Relaxed structures: Fe10Si

Films of Fe10Si with (100) faces were cut to different thicknesses. Each has the bulk's composition, and bare surfaces. The in-plane lattice was held at the bulk's, and all atoms relaxed.

Fe10Si (C2/m), spin-polarized, relaxed in PBEsol:
{"group": "C2/m", "cell": {"a": 11.478, "b": 3.935, "c": 6.08, "beta": 120.29}, "sites": [["Fe", "4i", 0.0445, 0.5, 0.7292], ["Fe", "4i", 0.0906, 0, 0.4566], ["Fe", "4i", 0.1376, 0.5, 0.183], ["Fe", "4i", 0.1829, 0, 0.9082], ["Fe", "4i", 0.2291, 0.5, 0.6381], ["Si", "2a", 0, 0, 0]]}

The (100) surface of Fe10Si (C2/m), 5.0 Å film, spin-polarized, relaxed in r2SCAN:
11
Lattice="4.0251 0 0 0 6.2032 0 0 0 17.5399" pbc="T T F"
Fe 0 0.395 6.516
Fe 2.013 4.887 6.911
Fe 0 2.918 7.262
Fe 2.013 0.984 7.762
Fe 0 5.121 8.373
Si 2.013 3.249 8.77
Fe 0 1.378 9.167
Fe 2.013 5.514 9.778
Fe 0 3.581 10.278
Fe 2.013 1.612 10.629
Fe 0 6.104 11.024

The (100) surface of Fe10Si (C2/m), 5.0 Å film, spin-polarized, relaxed in PBEsol:
11
Lattice="3.935 0 0 0 6.0795 0 0 0 17.5399" pbc="T T F"
Fe 0 0.442 6.551
Fe 1.968 4.771 6.978
Fe 0 2.854 7.321
Fe 1.968 0.97 7.78
Fe 0 5.052 8.37
Si 1.968 3.185 8.77
Fe 0 1.317 9.17
Fe 1.968 5.4 9.76
Fe 0 3.515 10.219
Fe 1.968 1.598 10.562
Fe 0 5.927 10.989

The (100) surface of Fe10Si (C2/m), 9.9 Å film, spin-polarized, relaxed in r2SCAN:
22
Lattice="4.0251 0 0 0 6.2032 0 0 0 22.4951" pbc="T T F"
Fe 0 0.397 6.423
Fe 2.013 4.824 6.849
Fe 0 2.865 7.26
Fe 2.013 1.018 7.683
Fe 0 5.138 8.25
Si 2.013 3.259 8.804
Fe 0 1.326 9.131
Fe 2.013 5.57 9.611
Fe 0 3.571 10.12
Fe 2.013 1.587 10.554
Fe 0 5.858 11.037
Fe 2.013 3.891 11.458
Fe 0 1.958 11.941
Fe 2.013 6.177 12.375
Fe 0 4.178 12.884
Fe 2.013 2.219 13.364
Si 0 0.286 13.692
Fe 2.013 4.611 14.245
Fe 0 2.527 14.812
Fe 2.013 0.681 15.235
Fe 0 4.924 15.646
Fe 2.013 3.148 16.073

The (100) surface of Fe10Si (C2/m), 9.9 Å film, spin-polarized, relaxed in PBEsol:
22
Lattice="3.935 0 0 0 6.0795 0 0 0 22.4951" pbc="T T F"
Fe 0 0.493 6.53
Fe 1.968 4.793 6.956
Fe 0 2.826 7.365
Fe 1.968 0.966 7.793
Fe 0 5.066 8.319
Si 1.968 3.18 8.791
Fe 0 1.279 9.188
Fe 1.968 5.442 9.663
Fe 0 3.491 10.137
Fe 1.968 1.564 10.577
Fe 0 5.741 11.036
Fe 1.968 3.813 11.459
Fe 0 1.911 11.918
Fe 1.968 6.062 12.358
Fe 0 4.112 12.832
Fe 1.968 2.195 13.307
Si 0 0.294 13.704
Fe 1.968 4.488 14.176
Fe 0 2.509 14.702
Fe 1.968 0.648 15.13
Fe 0 4.761 15.539
Fe 1.968 2.981 15.965

The (100) surface of Fe10Si (C2/m), 14.9 Å film, spin-polarized, relaxed in r2SCAN:
33
Lattice="4.0251 0 0 0 6.2032 0 0 0 27.4503" pbc="T T F"
Fe 0 0.414 6.356
Fe 2.013 4.825 6.783
Fe 0 2.862 7.181
Fe 2.013 1.013 7.614
Fe 0 5.132 8.178
Si 2.013 3.257 8.729
Fe 0 1.326 9.059
Fe 2.013 5.565 9.546
Fe 0 3.566 10.054
Fe 2.013 1.58 10.487
Fe 0 5.859 10.962
Fe 2.013 3.883 11.384
Fe 0 1.932 11.884
Fe 2.013 6.164 12.329
Fe 0 4.205 12.802
Fe 2.013 2.23 13.272
Si 0 0.296 13.725
Fe 2.013 4.565 14.178
Fe 0 2.589 14.648
Fe 2.013 0.63 15.122
Fe 0 4.863 15.567
Fe 2.013 2.911 16.066
Fe 0 0.936 16.488
Fe 2.013 5.214 16.963
Fe 0 3.228 17.397
Fe 2.013 1.229 17.904
Fe 0 5.468 18.391
Si 2.013 3.538 18.721
Fe 0 1.662 19.272
Fe 2.013 5.781 19.836
Fe 0 3.932 20.269
Fe 2.013 1.97 20.667
Fe 0 0.178 21.094

The (100) surface of Fe10Si (C2/m), 14.9 Å film, spin-polarized, relaxed in PBEsol:
33
Lattice="3.935 0 0 0 6.0795 0 0 0 27.4503" pbc="T T F"
Fe 0 0.486 6.532
Fe 1.968 4.786 6.953
Fe 0 2.827 7.36
Fe 1.968 0.965 7.794
Fe 0 5.063 8.317
Si 1.968 3.177 8.793
Fe 0 1.275 9.186
Fe 1.968 5.44 9.659
Fe 0 3.488 10.135
Fe 1.968 1.558 10.573
Fe 0 5.732 11.033
Fe 1.968 3.809 11.451
Fe 0 1.902 11.907
Fe 1.968 6.052 12.36
Fe 0 4.116 12.825
Fe 1.968 2.192 13.285
Si 0 0.29 13.725
Fe 1.968 4.467 14.165
Fe 0 2.543 14.626
Fe 1.968 0.607 15.09
Fe 0 4.757 15.543
Fe 1.968 2.85 16
Fe 0 0.927 16.417
Fe 1.968 5.101 16.878
Fe 0 3.171 17.315
Fe 1.968 1.219 17.791
Fe 0 5.384 18.264
Si 1.968 3.482 18.657
Fe 0 1.596 19.133
Fe 1.968 5.694 19.656
Fe 0 3.832 20.09
Fe 1.968 1.873 20.497
Fe 0 0.094 20.918
